Relaxed structures: Pm-3m PrCd(110) on Fd-3m Si(110)

1 cell of PrCd(110) on 1 of Si(110), with [001] along [1-10]; the film is strained by −0.2% and −0.2% in the plane and +0.4% along its normal. The learned potential PET-MAD placed the film on the substrate, for up to three pairs of terminations. DFT then relaxed up to 6 Å on each side of the interface, with the rest of the substrate held and the rest of the film rigid, and the same atoms of each slab alone.

The interface (5 Cd, 2 H, 5 Pr and 24 Si atoms), relaxed in r2SCAN+rVV10:
36
Lattice="3.8403 0 0 0 5.431 0 0 0 50.4" pbc="T T F"
H 0.008 2.223 7.37
H 1.932 4.58 7.37
Si 1.927 0.02 8.585
Si 0.008 1.355 8.586
Si 0.006 2.723 10.486
Si 1.927 4.077 10.484
Si 1.922 0.004 12.399
Si 0.004 1.359 12.398
Si 0 2.716 14.313
Si 1.92 4.073 14.313
Si 1.92 0 16.233
Si 0 1.358 16.233
Si 0 2.716 18.153
Si 1.92 4.073 18.153
Si 1.92 0 20.073
Si 0 1.358 20.073
Si 0 2.716 21.993
Si 1.92 4.073 21.993
Si 1.92 0 23.913
Si 0 1.358 23.913
Si 1.918 4.075 25.823
Si 3.839 2.714 25.855
Si 1.915 5.424 27.742
Si 3.835 1.356 27.799
Si 1.91 4.067 29.644
Si 3.831 2.61 29.817
Pr 3.827 5.369 31.638
Cd 1.905 2.581 32.074
Cd 1.903 5.318 34.504
Pr 3.824 2.61 34.661
Cd 1.903 2.601 37.306
Pr 3.823 5.316 37.306
Pr 3.82 2.599 40.003
Cd 1.909 5.319 40.293
Cd 1.907 2.603 42.699
Pr 3.824 5.315 42.968

The strained slab of Pm-3m PrCd(110) alone (5 Cd and 5 Pr atoms), relaxed in r2SCAN+rVV10:
10
Lattice="3.8403 0 0 0 5.431 0 0 0 25.6" pbc="T T F"
Cd 1.884 2.641 7.403
Pr 3.804 5.356 7.41
Pr 3.804 2.642 10.059
Cd 1.884 5.358 10.056
Cd 1.884 2.641 12.799
Pr 3.804 5.357 12.799
Pr 3.8 2.64 15.497
Cd 1.89 5.36 15.786
Cd 1.888 2.643 18.192
Pr 3.805 5.356 18.461
